Relaxed surfaces of KW2Sc3Ta2O16 (P2/c)

Miller indices refer to the conventional cell with roughly a = 20.8 Å, b = 5.7 Å, c = 5.1 Å, beta = 91.3°. A slab's termination, or an adsorbate's site, needn't be the most stable one. Unless it was free, the lattice is the bulk crystal's, which may come from another functional.

A (010) slab (6 K, 96 O, 18 Sc, 12 Ta and 12 W atoms), relaxed in r2SCAN with the first 64 atoms held:
144
Lattice="5.0886 0 0 0.572 20.4216 0 0 0 31.4494" pbc="T T F"
O 0.656 4.277 12.123
O 2.46 16.145 12.123
O 1.973 1.824 12.176
O 2.266 6.548 12.19
O 0.744 9.079 12.185
O 2.373 11.343 12.185
O 0.85 13.874 12.19
O 1.143 18.598 12.176
O 4.518 1.824 13.534
O 4.81 6.548 13.52
O 3.288 9.079 13.525
O 4.917 11.343 13.525
O 3.395 13.874 13.52
O 3.687 18.598 13.534
O 3.2 4.277 13.587
O 5.005 16.145 13.587
Sc 1.45 5.421 13.88
Sc 1.558 10.211 13.868
Sc 1.666 15.001 13.88
K 1.272 0 14.128
W 3.962 2.981 14.683
Ta 4.051 7.813 14.703
Ta 4.153 12.609 14.703
W 4.242 17.441 14.683
O 0.438 4.099 15.046
O 2.679 16.322 15.046
O 2.417 6.773 15.114
O 0.591 8.858 15.112
O 2.525 11.563 15.112
O 0.699 13.649 15.114
O 2.441 2.05 15.245
O 0.675 18.372 15.245
O 4.986 2.05 16.204
O 3.219 18.372 16.204
O 4.961 6.773 16.336
O 3.135 8.858 16.337
O 5.069 11.563 16.337
O 3.244 13.649 16.336
O 2.982 4.099 16.404
O 5.223 16.322 16.404
Ta 1.507 7.813 16.746
Ta 1.609 12.609 16.746
W 1.418 2.981 16.766
W 1.698 17.441 16.766
K 3.816 0 17.321
Sc 3.994 5.421 17.569
Sc 4.102 10.211 17.581
Sc 4.21 15.001 17.569
O 1.973 1.824 17.915
O 0.656 4.277 17.862
O 2.266 6.548 17.93
O 0.744 9.079 17.925
O 2.373 11.343 17.925
O 0.85 13.874 17.93
O 2.46 16.145 17.862
O 1.143 18.598 17.915
O 4.518 1.824 19.274
O 3.2 4.277 19.327
O 4.81 6.548 19.259
O 3.288 9.079 19.264
O 4.917 11.343 19.264
O 3.395 13.874 19.259
O 5.005 16.145 19.327
O 3.687 18.598 19.274
O 4.372 1.915 7.72
O 4.959 6.714 7.747
O 3.246 13.708 7.747
O 3.832 18.506 7.72
O 3.078 9.006 7.775
O 5.127 11.416 7.775
K 1.272 0 7.947
O 2.818 4.223 7.864
O 5.387 16.199 7.864
Sc 1.558 10.211 8.377
Sc 1.286 5.487 8.475
Sc 1.83 14.935 8.475
W 3.735 3.032 8.878
Ta 4.021 7.854 8.88
Ta 4.184 12.568 8.88
W 4.47 17.389 8.878
O 0.185 4.121 9.298
O 2.931 16.3 9.298
O 2.459 6.776 9.412
O 0.529 8.897 9.418
O 2.587 11.524 9.418
O 0.657 13.646 9.412
O 2.274 2.004 9.481
O 0.843 18.417 9.481
O 4.852 2.074 10.485
O 5.021 6.707 10.536
O 3.184 13.715 10.536
O 3.353 18.347 10.485
O 2.835 4.113 10.614
O 3.108 8.874 10.596
O 5.097 11.548 10.596
O 5.37 16.309 10.614
W 1.307 2.908 11.023
Ta 1.505 7.807 11.031
Ta 1.612 12.615 11.031
W 1.809 17.514 11.023
K 3.816 0 11.578
Sc 3.979 5.377 11.786
Sc 4.102 10.211 11.834
Sc 4.225 15.044 11.786
Sc 1.558 10.211 19.615
Sc 1.435 5.377 19.663
Sc 1.681 15.044 19.663
K 1.272 0 19.872
W 3.852 2.908 20.426
Ta 4.049 7.807 20.418
Ta 4.156 12.615 20.418
W 4.353 17.514 20.426
O 0.291 4.113 20.836
O 2.825 16.309 20.836
O 2.477 6.707 20.913
O 0.564 8.874 20.853
O 2.552 11.548 20.853
O 0.639 13.715 20.913
O 2.308 2.074 20.964
O 0.809 18.347 20.964
O 4.818 2.004 21.968
O 5.004 6.776 22.038
O 3.073 8.897 22.031
O 5.132 11.524 22.031
O 3.201 13.646 22.038
O 3.387 18.417 21.968
O 2.729 4.121 22.152
O 5.475 16.3 22.152
W 1.19 3.032 22.571
Ta 1.477 7.854 22.569
Ta 1.64 12.568 22.569
W 1.926 17.389 22.571
Sc 3.83 5.487 22.975
Sc 4.374 14.935 22.975
Sc 4.102 10.211 23.073
K 3.816 0 23.502
O 0.273 4.223 23.586
O 2.843 16.199 23.586
O 1.828 1.915 23.729
O 2.415 6.714 23.702
O 0.534 9.006 23.675
O 2.582 11.416 23.675
O 0.701 13.708 23.702
O 1.288 18.506 23.729
